Relaxed structures from a DFT study of F on O's site in amorphous In-Ga-Zn oxide (In:Ga:Zn = 4:1:1)

They can include metastable forms and reference structures, such as a clean host or a free molecule. Learned potentials proposed many of the starting structures, and made any amorphous part.

A periodic cell (FGa12In48O101Zn12, charge +1), relaxed in r2SCAN:
174
Lattice="13.239 0 0 0 13.239 0 0 0 13.239" pbc="T T T"
O 7.015 5.253 0.162
O 10.642 10.942 0.323
O 4.031 9.871 0.359
O 11.132 5.001 0.48
O 9.16 7.319 0.561
O 5.96 7.888 0.605
O 1.669 1.979 0.679
O 3.883 0.002 0.813
In 0.656 3.915 0.801
O 11.774 8.341 0.883
O 6.757 11.376 0.903
In 3.809 7.801 1.024
Zn 8.602 1.91 1.051
In 5.272 4.401 1.089
O 0.36 6.055 1.129
Ga 11.752 6.565 1.123
O 8.869 13.181 1.157
In 13.008 0.881 1.374
In 4.704 11.486 1.37
In 0.155 9.482 1.502
In 7.446 6.809 1.683
O 6.876 2.609 1.78
O 3.641 5.768 1.887
O 4.318 2.788 2.136
O 8.915 5.14 2.09
O 12.552 2.807 2.179
In 2.83 1.092 2.253
O 1.678 8.351 2.295
In 10.718 11.532 2.29
Ga 7.731 12.189 2.257
O 1.208 12.995 2.401
In 10.776 4.14 2.467
O 11.573 0.083 2.685
O 9.429 2.496 2.833
O 6.211 5.449 2.851
Ga 5.791 1.682 2.969
O 11.574 6.096 2.978
O 12.481 10.63 2.955
O 8.901 11 3.047
O 1.225 4.459 3.115
O 4.243 8.245 3.083
Zn 3.055 3.832 3.189
In 0.919 6.506 3.175
In 7.743 3.977 3.346
F 7.367 8.46 3.272
O 4.766 10.989 3.337
O 6.848 13.213 3.522
O 4.411 0.55 3.644
In 4.473 6.247 3.877
In 10.794 1.466 4.074
O 2.243 2.12 4.106
In 0.263 12.403 4.136
In 2.517 8.957 4.191
In 0.194 3.035 4.269
Ga 11.242 7.16 4.425
In 5.52 9.232 4.399
O 6.621 2.453 4.548
O 13.023 7.742 4.46
O 10.499 8.86 4.544
Ga 5.506 12.192 4.519
O 11.271 3.604 4.572
In 8.564 9.712 4.67
O 4.002 4.394 4.765
O 2.415 6.852 4.789
O 1.262 10.453 4.824
O 12.744 1.142 4.878
O 8.26 5.088 5.049
In 12.49 9.71 5.016
O 9.621 0.255 5.245
Ga 3.29 0.82 5.159
O 6.708 10.777 5.201
O 5.488 7.322 5.398
O 12.107 11.674 5.579
O 1.804 13.021 5.568
In 7.857 1.153 5.705
Zn 5.399 3.436 5.679
O 3.822 9.668 5.7
O 4.375 12.588 5.954
In 9.946 4.576 6.148
O 10.781 6.568 6.118
Zn 2.78 3.532 6.198
O 8.111 8.151 6.189
Zn 2.608 11.207 6.274
O 4.081 2.031 6.386
O 0.852 3.117 6.384
In 7.116 6.29 6.386
O 9.155 10.604 6.521
Ga 2.168 6.457 6.612
In 10.479 12.221 6.724
In 0.538 0.946 6.794
O 8.805 2.708 6.819
O 0.434 5.875 6.943
O 12.091 8.987 7.049
O 6.063 4.42 7.136
Zn 4.575 8.371 7.054
In 9.932 8.62 7.077
O 6.929 13.139 7.078
Zn 7.252 11.072 7.212
O 3.047 5.024 7.331
Zn 12.32 7.08 7.353
O 11.392 3.882 7.557
Ga 13.208 4.221 7.623
O 2.736 7.871 7.619
In 4.954 0.572 7.675
O 11.969 0.651 7.717
O 8.664 5.359 7.916
O 1.53 11.3 7.916
O 5.762 9.76 8.047
In 10.428 2.128 8.126
O 5.809 6.963 8.063
O 9.591 0.163 8.348
O 1.955 1.065 8.295
In 7.487 3.597 8.482
In 13.062 10.323 8.487
O 11.032 11.006 8.546
In 4.636 5.235 8.63
O 6.24 1.767 8.961
O 9.025 8.453 9.037
O 11.439 6.978 9.108
In 6.952 8.34 9.071
O 4.168 12.606 9.111
O 7.707 11.305 9.191
In 7.775 0.251 9.348
O 0.485 3.933 9.345
Zn 1.929 2.598 9.47
In 11.379 12.916 9.548
O 8.92 2.494 9.644
In 9.694 5.989 9.602
In 1.993 12.588 9.56
In 2.457 7.983 9.677
O 0.468 8.7 9.71
In 4.969 10.809 9.666
O 3.516 3.571 9.973
O 6.165 4.472 9.992
In 9.463 10.342 9.985
O 3.465 6.274 10.13
O 3.255 9.764 10.214
O 13.132 11.873 10.158
O 11.399 1.622 10.48
Zn 5.244 2.715 10.48
Ga 12.22 7.94 10.49
O 10.724 4.451 10.666
O 1.369 1.356 10.935
O 6.196 8.063 10.972
Ga 10.006 2.794 11.131
In 12.766 4.655 11.06
O 10.309 12.003 11.11
O 8.461 6.038 11.216
O 11.147 9.29 11.185
Ga 3.158 4.859 11.296
O 7.636 0.169 11.444
O 2.562 12.164 11.533
Ga 12.913 1.516 11.609
In 6.334 6.007 11.557
O 5.584 11.184 11.587
O 4.721 1.404 11.737
O 12.715 6.661 11.682
Zn 5.761 13.087 11.788
O 8.413 10.03 12.034
In 12.215 11.334 12.057
O 1.549 4.838 12.175
In 2.544 10.169 12.154
In 2.839 0.811 12.376
O 4.61 4.939 12.393
O 12.682 3.101 12.473
O 2.523 7.985 12.525
In 6.359 9.507 12.581
In 8.77 12.093 12.591
Zn 1.145 6.766 12.704
O 12.543 0.117 12.764
O 9.246 2.952 12.771
In 9.135 5.128 13.032
In 10.029 8.962 13.009
O 0.582 10.365 12.96

A periodic cell (FGa12In48O101Zn12, charge +1), relaxed in HSE06:
174
Lattice="13.239 0 0 0 13.239 0 0 0 13.239" pbc="T T T"
O 6.975 5.348 0.187
O 10.645 10.949 0.339
O 11.099 5.032 0.483
O 9.023 7.409 0.484
O 3.623 9.967 0.619
O 1.683 1.964 0.688
O 5.899 8.083 0.683
In 0.689 3.882 0.792
O 3.878 13.227 0.807
O 11.781 8.313 0.884
O 6.744 11.448 0.877
Zn 8.609 1.94 1.048
In 5.241 4.462 1.099
O 0.396 6.001 1.124
Ga 11.825 6.542 1.116
In 3.755 7.882 1.065
O 8.864 13.207 1.147
In 13.019 0.879 1.403
In 4.706 11.462 1.358
In 0.16 9.481 1.496
In 7.384 6.895 1.674
O 6.888 2.648 1.792
O 3.676 5.83 1.868
O 4.327 2.821 2.129
O 8.924 5.204 2.097
In 2.852 1.086 2.243
O 12.568 2.817 2.172
Ga 7.726 12.216 2.248
O 1.605 8.31 2.344
In 10.723 11.525 2.309
O 1.211 13.018 2.435
In 10.782 4.165 2.466
O 11.55 0.09 2.666
O 9.447 2.538 2.819
O 6.215 5.505 2.851
O 12.487 10.628 2.938
Ga 5.8 1.722 2.972
O 11.629 6.1 2.98
O 8.896 11.029 3.049
O 1.238 4.461 3.147
O 4.19 8.263 3.133
Zn 3.061 3.811 3.224
In 0.876 6.486 3.212
In 7.742 4.03 3.323
F 7.358 8.486 3.288
O 4.882 11.012 3.323
O 6.884 0.003 3.546
O 4.433 0.577 3.625
In 4.466 6.268 3.881
In 10.803 1.48 4.046
O 2.255 2.108 4.104
In 2.469 8.926 4.23
In 0.28 12.394 4.151
In 0.198 3.029 4.258
Ga 11.234 7.17 4.42
In 5.49 9.257 4.409
O 6.638 2.487 4.539
O 13.012 7.739 4.511
O 10.494 8.865 4.483
Ga 5.566 12.203 4.53
O 11.28 3.606 4.555
In 8.568 9.72 4.67
O 4.018 4.415 4.767
O 2.392 6.838 4.814
O 1.236 10.442 4.833
O 12.751 1.144 4.856
In 12.46 9.713 5.007
Ga 3.305 0.808 5.146
O 8.257 5.084 5.054
O 6.717 10.753 5.236
O 9.652 0.311 5.262
O 5.496 7.34 5.396
O 12.079 11.678 5.538
O 1.807 13.027 5.582
In 7.869 1.174 5.67
Zn 5.401 3.437 5.681
O 3.795 9.669 5.704
O 4.39 12.594 5.921
In 9.944 4.575 6.137
O 10.771 6.557 6.095
Zn 2.788 3.514 6.203
O 8.141 8.146 6.184
Zn 2.582 11.199 6.281
O 4.087 2.012 6.389
O 0.847 3.123 6.369
In 7.124 6.302 6.373
O 9.18 10.616 6.505
Ga 2.165 6.443 6.634
In 10.484 12.24 6.716
In 0.523 0.965 6.775
O 8.8 2.711 6.814
O 0.435 5.886 7.004
O 12.051 8.998 7.044
O 6.937 13.148 7.005
O 6.076 4.424 7.13
Zn 4.577 8.379 7.061
In 9.916 8.645 7.106
Zn 7.272 11.086 7.221
O 3.058 5.01 7.327
Zn 12.29 7.083 7.337
O 11.391 3.865 7.529
In 4.99 0.537 7.645
Ga 13.202 4.215 7.619
O 2.759 7.842 7.641
O 11.96 0.664 7.704
O 8.674 5.343 7.918
O 1.507 11.267 7.929
In 10.414 2.13 8.106
O 5.832 6.95 8.057
O 5.746 9.753 8.117
O 1.883 1.051 8.309
O 9.598 0.173 8.354
In 7.492 3.584 8.46
In 13.042 10.309 8.501
O 11.04 11.032 8.542
In 4.646 5.23 8.61
O 6.266 1.726 8.938
O 8.994 8.525 9.031
O 4.142 12.571 9.043
O 11.385 7.007 9.098
In 6.948 8.325 9.073
O 7.731 11.344 9.18
O 0.488 3.915 9.332
In 7.795 0.254 9.362
Zn 1.919 2.577 9.488
In 1.968 12.581 9.537
In 11.39 12.934 9.539
O 8.938 2.511 9.637
In 9.729 5.901 9.596
In 2.443 7.95 9.684
O 0.453 8.668 9.676
In 4.888 10.797 9.693
O 3.525 3.537 9.956
O 6.157 4.428 9.952
In 9.472 10.373 9.977
O 3.469 6.248 10.117
O 3.227 9.714 10.25
O 13.119 11.879 10.16
O 11.398 1.597 10.525
Zn 5.231 2.648 10.454
Ga 12.211 7.923 10.483
O 10.805 4.409 10.602
O 1.371 1.356 10.973
O 6.29 7.972 10.988
Ga 10.02 2.814 11.13
In 12.814 4.636 11.053
O 10.333 12.009 11.109
O 8.488 5.897 11.197
O 11.147 9.274 11.184
Ga 3.191 4.823 11.277
O 7.639 0.117 11.443
In 6.37 5.908 11.503
O 2.557 12.141 11.485
Ga 12.916 1.513 11.64
O 12.762 6.638 11.643
O 5.519 11.074 11.634
O 4.726 1.304 11.69
Zn 5.792 13 11.849
O 8.463 10.07 12.021
In 12.212 11.362 12.06
O 1.589 4.803 12.167
In 2.49 10.166 12.162
In 2.852 0.766 12.364
O 4.654 4.849 12.355
O 12.699 3.113 12.48
O 2.535 7.972 12.521
In 6.501 9.455 12.518
In 8.825 12.12 12.602
Zn 1.186 6.722 12.697
O 12.563 0.118 12.798
O 9.236 2.994 12.757
O 0.527 10.336 12.94
In 10.067 8.973 13.011
In 9.098 5.163 13.09

A periodic cell (FGa12In48O101Zn12, charge -1), relaxed in r2SCAN:
174
Lattice="13.239 0 0 0 13.239 0 0 0 13.239" pbc="T T T"
O 10.557 11.07 0.233
O 5.891 7.647 0.261
O 4.188 9.887 0.302
O 1.563 1.895 0.686
In 0.358 3.772 0.832
O 11.781 4.91 0.844
O 3.904 0.035 0.888
In 5.467 4.06 0.871
O 8.69 0.055 0.988
Zn 8.605 1.968 0.985
O 6.762 11.182 0.959
In 3.846 7.864 1.07
Ga 11.529 6.793 1.237
O 0.183 7.067 1.298
In 12.974 0.644 1.381
F 8.361 8.448 1.355
O 11.358 8.787 1.422
In 4.747 11.507 1.416
In 7.331 6.623 1.463
In 0.213 9.245 1.529
O 6.841 2.592 1.716
O 8.848 5.091 1.822
O 4.266 2.778 2.079
O 3.216 5.998 2.147
Ga 7.782 12.198 2.151
In 2.773 1.106 2.297
O 12.404 2.496 2.266
O 2.06 8.665 2.317
In 10.923 11.019 2.27
In 10.75 4.214 2.519
O 1.242 12.94 2.463
O 6.093 5.338 2.637
O 11.561 12.999 2.673
O 9.394 2.539 2.798
Ga 5.753 1.617 2.926
O 1.022 4.496 2.877
Zn 2.974 3.968 3.011
O 10.966 6.287 2.968
O 4.705 8.264 3.044
O 9.039 11.197 3.037
In 1.294 6.658 3.107
O 12.765 10.525 3.072
O 6.588 13.126 3.203
In 7.729 3.988 3.291
O 4.297 11.077 3.364
O 4.329 0.635 3.765
In 10.803 1.35 3.848
In 4.48 6.277 3.896
In 2.989 9.401 4.013
O 2.179 2.236 4.089
In 0.133 3.034 4.219
In 0.237 12.373 4.178
O 13.033 7.671 4.312
Ga 11.228 7.24 4.441
In 8.524 9.763 4.441
O 6.62 2.42 4.487
O 11.261 3.669 4.545
Ga 5.271 12.175 4.507
In 5.956 9.046 4.606
O 3.979 4.358 4.657
O 10.527 8.955 4.722
O 2.53 6.975 4.838
O 12.66 1.137 4.859
O 8.24 5.094 4.993
O 1.467 10.453 4.991
In 12.745 9.616 5.092
O 9.608 0.32 5.203
Ga 3.196 0.914 5.223
O 6.613 11.116 5.215
O 5.581 7.102 5.437
Zn 5.371 3.421 5.634
O 1.718 13.114 5.58
O 4.164 9.597 5.703
O 12.19 11.58 5.672
In 7.856 1.192 5.753
O 4.215 12.619 6.047
Zn 2.743 3.631 6.09
In 9.948 4.596 6.111
O 10.736 6.616 6.142
O 4.029 2.097 6.428
O 0.819 3.165 6.355
O 9.055 10.609 6.386
Zn 2.648 11.306 6.369
In 7.092 6.146 6.52
Ga 2.157 6.55 6.607
In 10.445 12.176 6.61
In 0.495 1.028 6.795
O 8.772 2.762 6.809
O 7.913 8.065 6.787
O 0.425 5.922 6.936
In 9.908 8.71 6.967
Zn 4.559 8.331 7.132
O 12.16 8.949 7.077
Zn 7.167 11.136 7.141
O 6.864 0.023 7.152
O 6.015 4.331 7.171
O 3.011 5.064 7.308
Zn 12.259 7.056 7.425
O 11.385 3.905 7.546
Ga 13.202 4.271 7.616
In 4.865 0.625 7.741
O 11.951 0.683 7.689
O 2.706 7.911 7.697
In 10.402 2.127 8.039
O 8.654 5.296 7.95
O 5.743 9.8 8.043
O 1.594 11.297 7.993
O 9.565 0.163 8.236
O 5.675 6.93 8.153
O 1.941 1.079 8.302
In 13.078 10.34 8.462
O 11.021 10.994 8.456
In 7.442 3.593 8.573
In 4.533 5.228 8.686
In 7.069 8.35 8.855
O 6.182 1.798 9.05
O 9.219 8.424 9.082
O 7.755 11.28 9.104
O 11.57 6.806 9.227
O 4.181 12.628 9.217
In 7.76 0.217 9.278
O 0.437 3.953 9.358
Zn 1.876 2.603 9.483
In 11.357 12.894 9.456
O 8.953 2.495 9.616
In 9.646 6.157 9.576
In 1.995 12.6 9.623
O 0.464 8.756 9.733
In 4.981 10.76 9.696
In 2.433 8.002 9.757
O 6.07 4.511 10.041
In 9.48 10.322 9.965
O 3.415 3.583 10.102
O 13.113 11.887 10.132
O 3.364 6.249 10.236
O 3.239 9.786 10.285
O 11.413 1.593 10.408
Zn 5.183 2.757 10.527
Ga 12.247 7.958 10.53
O 6.203 8.248 10.794
O 1.394 1.316 10.934
O 10.595 4.554 10.854
O 10.302 12.008 11.009
Ga 10.07 2.751 11.078
In 12.713 4.72 11.062
O 8.317 6.176 11.097
O 11.207 9.324 11.226
O 7.653 0.19 11.362
Ga 3.054 4.862 11.442
In 6.207 6.205 11.527
Ga 12.916 1.442 11.561
O 12.879 6.69 11.649
O 5.638 11.275 11.563
O 2.519 12.164 11.627
Zn 5.769 13.167 11.722
O 4.732 1.494 11.87
O 8.422 10.02 11.994
In 12.201 11.26 12.022
In 2.535 10.161 12.233
O 12.61 3.048 12.329
In 2.836 0.81 12.445
O 1.476 4.842 12.419
O 4.528 4.995 12.514
In 8.816 12.119 12.516
O 2.559 7.99 12.573
In 6.348 9.549 12.553
O 12.538 0.051 12.709
O 9.337 2.953 12.735
In 9.236 5.087 12.734
Zn 1.146 6.784 12.846
In 9.952 8.968 13.049
O 0.538 10.265 12.996
O 10.203 6.905 13.143
O 7.077 5.13 13.162

A periodic cell (FGa12In48O101Zn12, charge -1), relaxed in HSE06:
174
Lattice="13.239 0 0 0 13.239 0 0 0 13.239" pbc="T T T"
O 5.917 7.651 0.251
O 10.575 11.027 0.268
O 4.248 9.947 0.373
O 1.558 1.885 0.719
In 5.492 4.048 0.83
O 6.935 11.106 0.792
O 8.849 0.089 0.87
Zn 8.624 1.99 0.9
In 0.386 3.77 0.858
O 11.845 4.93 0.913
O 3.729 13.137 0.871
In 3.889 7.907 1.101
Ga 11.561 6.807 1.285
O 0.209 7.107 1.338
In 12.961 0.661 1.415
In 7.324 6.578 1.438
F 8.406 8.35 1.445
In 4.94 11.593 1.431
O 11.39 8.802 1.477
In 0.263 9.269 1.602
O 6.877 2.647 1.651
O 8.851 5.073 1.809
O 4.273 2.718 2.031
Ga 7.825 12.284 1.96
O 3.201 5.991 2.139
In 2.767 1.031 2.301
O 12.418 2.499 2.278
In 10.934 10.991 2.298
O 2.094 8.683 2.429
O 6.278 13.141 2.369
In 10.737 4.248 2.52
O 1.191 12.947 2.517
O 6.09 5.27 2.565
O 11.569 12.994 2.742
Ga 5.725 1.617 2.798
O 9.421 2.531 2.755
O 1.039 4.504 2.907
Zn 2.969 3.894 3.011
O 10.925 6.331 2.986
O 4.766 8.182 3.03
O 9.046 11.374 2.988
In 1.318 6.683 3.135
O 12.773 10.54 3.142
In 7.735 3.922 3.262
O 4.401 11.054 3.365
O 4.342 0.605 3.825
In 4.463 6.176 3.842
In 10.756 1.369 3.866
O 2.165 2.192 4.057
In 3.164 9.413 4.057
In 0.129 3.048 4.203
In 0.106 12.472 4.18
O 12.974 7.722 4.301
O 6.62 2.27 4.403
Ga 11.135 7.395 4.393
O 11.26 3.691 4.515
In 6.189 8.761 4.5
In 8.329 10.285 4.538
Ga 5.155 12.2 4.564
O 3.991 4.273 4.651
O 10.336 9.056 4.732
O 12.605 1.199 4.892
O 2.552 6.921 4.862
O 6.943 12.219 4.906
O 8.268 4.982 4.976
In 12.868 9.63 5.137
O 1.615 10.326 5.104
Ga 3.151 0.925 5.229
O 5.84 6.846 5.159
O 9.688 0.347 5.319
Zn 5.428 3.319 5.585
O 4.558 9.476 5.597
O 1.633 13.165 5.59
In 7.723 0.835 5.725
O 12.24 11.571 5.715
In 9.989 4.629 6.043
Zn 2.78 3.64 6.128
O 10.695 6.672 6.094
O 4.122 12.563 6.109
O 0.82 3.2 6.337
Zn 2.443 11.473 6.433
O 4.021 2.053 6.452
In 7.125 6.061 6.522
O 8.954 10.728 6.496
Ga 2.148 6.558 6.628
In 10.516 12.191 6.682
In 0.423 1.098 6.815
O 8.535 2.557 6.787
O 7.837 8.034 6.783
In 9.809 8.713 6.854
O 0.406 5.949 6.974
O 12.116 8.989 7.049
O 5.975 4.309 7.136
Zn 4.578 8.434 7.177
O 3 5.083 7.333
Zn 12.218 7.102 7.388
O 6.799 13.14 7.427
O 11.343 3.828 7.458
Zn 7.243 11.171 7.473
Ga 13.156 4.281 7.596
O 11.888 0.671 7.694
O 2.726 7.949 7.676
In 4.822 0.605 7.805
In 10.257 2.065 7.881
O 8.667 5.212 7.899
O 5.637 6.965 8.063
O 5.782 9.884 8.135
O 1.52 11.297 8.083
O 9.544 0.117 8.31
O 1.835 1.093 8.324
In 7.387 3.501 8.494
In 13.021 10.333 8.503
O 11.027 11.017 8.482
In 4.533 5.262 8.677
In 7.066 8.33 8.852
O 9.217 8.414 8.998
O 6.117 1.804 9.104
O 11.553 6.797 9.201
O 4.058 12.626 9.229
O 0.382 3.946 9.332
O 7.859 11.267 9.335
In 7.765 0.233 9.376
Zn 1.834 2.617 9.514
In 9.65 6.11 9.51
In 11.317 12.921 9.517
O 8.95 2.491 9.571
In 2.399 8.006 9.725
O 0.438 8.722 9.682
In 4.862 10.793 9.742
In 1.891 12.637 9.668
O 6.061 4.538 9.986
In 9.56 10.238 10.006
O 3.381 3.596 10.111
O 3.326 6.266 10.226
O 13.062 11.899 10.181
O 3.232 9.719 10.37
O 11.408 1.57 10.484
Zn 5.135 2.776 10.55
Ga 12.248 7.914 10.517
O 10.631 4.559 10.806
O 6.228 8.191 10.774
O 1.365 1.312 10.964
Ga 10.071 2.774 11.016
In 12.73 4.709 11.063
O 8.365 6.172 11.052
O 10.337 11.953 11.059
O 11.237 9.28 11.238
O 7.639 0.201 11.426
Ga 3.062 4.879 11.447
In 6.257 6.177 11.494
Ga 12.896 1.446 11.621
O 12.968 6.667 11.598
O 5.629 11.268 11.555
O 2.482 12.141 11.617
Zn 5.758 13.169 11.755
O 4.691 1.478 11.895
O 8.479 9.92 11.989
In 12.217 11.261 12.078
O 12.65 3.078 12.348
In 2.576 10.185 12.328
In 2.802 0.779 12.457
O 1.519 4.849 12.465
O 4.579 4.948 12.463
In 6.377 9.531 12.52
In 8.798 12.04 12.476
O 9.354 3.011 12.673
In 9.264 5.118 12.703
O 2.566 8.031 12.696
O 12.554 0.05 12.765
Zn 1.17 6.784 12.887
O 7.115 5.14 13.115
O 10.278 6.897 13.146
In 9.991 8.946 13.093
O 0.554 10.28 13.064
